Relaxed structures: PbFCl

A uniaxial stress strained PbFCl along [0001]. Positive strain is tensile. Indices refer to the conventional cell of the ordered crystal (P63/mmc). The atoms and the rest of the lattice relaxed, so that the only stress is the imposed one.

PbFCl (P63/mmc), relaxed in PBE (Quantum ESPRESSO):
{"group": "P6_3/mmc", "cell": {"a": 4.257, "c": 8.388}, "sites": [["Cl", "2a", 0, 0, 0], ["F", "2c", "1/3", "2/3", 0.25], ["Pb", "2d", "1/3", "2/3", 0.75]]}

PbFCl (P63/mmc), relaxed in PBEsol (GPAW):
{"group": "P6_3/mmc", "cell": {"a": 4.196, "c": 8.027}, "sites": [["Cl", "2a", 0, 0, 0], ["F", "2c", "1/3", "2/3", 0.25], ["Pb", "2d", "1/3", "2/3", 0.75]]}

PbFCl (P63/mmc), relaxed in SCAN (VASP):
{"group": "P6_3/mmc", "cell": {"a": 4.182, "c": 8.128}, "sites": [["Cl", "2a", 0, 0, 0], ["F", "2c", "1/3", "2/3", 0.25], ["Pb", "2d", "1/3", "2/3", 0.75]]}

PbFCl (P63/mmc), -1% uniaxial strain along [0001], relaxed in PBE (Quantum ESPRESSO):
{"group": "P6_3/mmc", "cell": {"a": 4.264, "c": 8.304}, "sites": [["Cl", "2a", 0, 0, 0], ["F", "2c", "1/3", "2/3", 0.25], ["Pb", "2d", "1/3", "2/3", 0.75]]}

PbFCl (P63/mmc), -1% uniaxial strain along [0001], relaxed in PBEsol (GPAW):
{"group": "P6_3/mmc", "cell": {"a": 4.204, "c": 7.947}, "sites": [["Cl", "2a", 0, 0, 0], ["F", "2c", "1/3", "2/3", 0.25], ["Pb", "2d", "1/3", "2/3", 0.75]]}

PbFCl (P63/mmc), -1% uniaxial strain along [0001], relaxed in SCAN (VASP):
{"group": "P6_3/mmc", "cell": {"a": 4.19, "c": 8.047}, "sites": [["Cl", "2a", 0, 0, 0], ["F", "2c", "1/3", "2/3", 0.25], ["Pb", "2d", "1/3", "2/3", 0.75]]}

PbFCl (P63/mmc), -0.5% uniaxial strain along [0001], relaxed in PBE (Quantum ESPRESSO):
{"group": "P6_3/mmc", "cell": {"a": 4.261, "c": 8.346}, "sites": [["Cl", "2a", 0, 0, 0], ["F", "2c", "1/3", "2/3", 0.25], ["Pb", "2d", "1/3", "2/3", 0.75]]}

PbFCl (P63/mmc), -0.5% uniaxial strain along [0001], relaxed in PBEsol (GPAW):
{"group": "P6_3/mmc", "cell": {"a": 4.2, "c": 7.987}, "sites": [["Cl", "2a", 0, 0, 0], ["F", "2c", "1/3", "2/3", 0.25], ["Pb", "2d", "1/3", "2/3", 0.75]]}

PbFCl (P63/mmc), -0.5% uniaxial strain along [0001], relaxed in SCAN (VASP):
{"group": "P6_3/mmc", "cell": {"a": 4.186, "c": 8.088}, "sites": [["Cl", "2a", 0, 0, 0], ["F", "2c", "1/3", "2/3", 0.25], ["Pb", "2d", "1/3", "2/3", 0.75]]}

PbFCl (P63/mmc), +0.5% uniaxial strain along [0001], relaxed in PBE (Quantum ESPRESSO):
{"group": "P6_3/mmc", "cell": {"a": 4.254, "c": 8.43}, "sites": [["Cl", "2a", 0, 0, 0], ["F", "2c", "1/3", "2/3", 0.25], ["Pb", "2d", "1/3", "2/3", 0.75]]}

PbFCl (P63/mmc), +0.5% uniaxial strain along [0001], relaxed in PBEsol (GPAW):
{"group": "P6_3/mmc", "cell": {"a": 4.192, "c": 8.067}, "sites": [["Cl", "2a", 0, 0, 0], ["F", "2c", "1/3", "2/3", 0.25], ["Pb", "2d", "1/3", "2/3", 0.75]]}

PbFCl (P63/mmc), +0.5% uniaxial strain along [0001], relaxed in SCAN (VASP):
{"group": "P6_3/mmc", "cell": {"a": 4.178, "c": 8.169}, "sites": [["Cl", "2a", 0, 0, 0], ["F", "2c", "1/3", "2/3", 0.25], ["Pb", "2d", "1/3", "2/3", 0.75]]}

PbFCl (P63/mmc), +1% uniaxial strain along [0001], relaxed in PBE (Quantum ESPRESSO):
{"group": "P6_3/mmc", "cell": {"a": 4.25, "c": 8.472}, "sites": [["Cl", "2a", 0, 0, 0], ["F", "2c", "1/3", "2/3", 0.25], ["Pb", "2d", "1/3", "2/3", 0.75]]}

PbFCl (P63/mmc), +1% uniaxial strain along [0001], relaxed in PBEsol (GPAW):
{"group": "P6_3/mmc", "cell": {"a": 4.188, "c": 8.107}, "sites": [["Cl", "2a", 0, 0, 0], ["F", "2c", "1/3", "2/3", 0.25], ["Pb", "2d", "1/3", "2/3", 0.75]]}

PbFCl (P63/mmc), +1% uniaxial strain along [0001], relaxed in SCAN (VASP):
{"group": "P6_3/mmc", "cell": {"a": 4.174, "c": 8.21}, "sites": [["Cl", "2a", 0, 0, 0], ["F", "2c", "1/3", "2/3", 0.25], ["Pb", "2d", "1/3", "2/3", 0.75]]}

PbFCl (P63/mmc), +1% uniaxial strain along [0001], other dimensions held, relaxed in PBE (Quantum ESPRESSO):
{"group": "P6_3/mmc", "cell": {"a": 4.257, "c": 8.472}, "sites": [["Cl", "2a", 0, 0, 0], ["F", "2c", "1/3", "2/3", 0.25], ["Pb", "2d", "1/3", "2/3", 0.75]]}

PbFCl (P63/mmc), +1% uniaxial strain along [0001], other dimensions held, relaxed in PBEsol (GPAW):
{"group": "P6_3/mmc", "cell": {"a": 4.196, "c": 8.107}, "sites": [["Cl", "2a", 0, 0, 0], ["F", "2c", "1/3", "2/3", 0.25], ["Pb", "2d", "1/3", "2/3", 0.75]]}

PbFCl (P63/mmc), +1% uniaxial strain along [0001], other dimensions held, relaxed in SCAN (VASP):
{"group": "P6_3/mmc", "cell": {"a": 4.182, "c": 8.21}, "sites": [["Cl", "2a", 0, 0, 0], ["F", "2c", "1/3", "2/3", 0.25], ["Pb", "2d", "1/3", "2/3", 0.75]]}
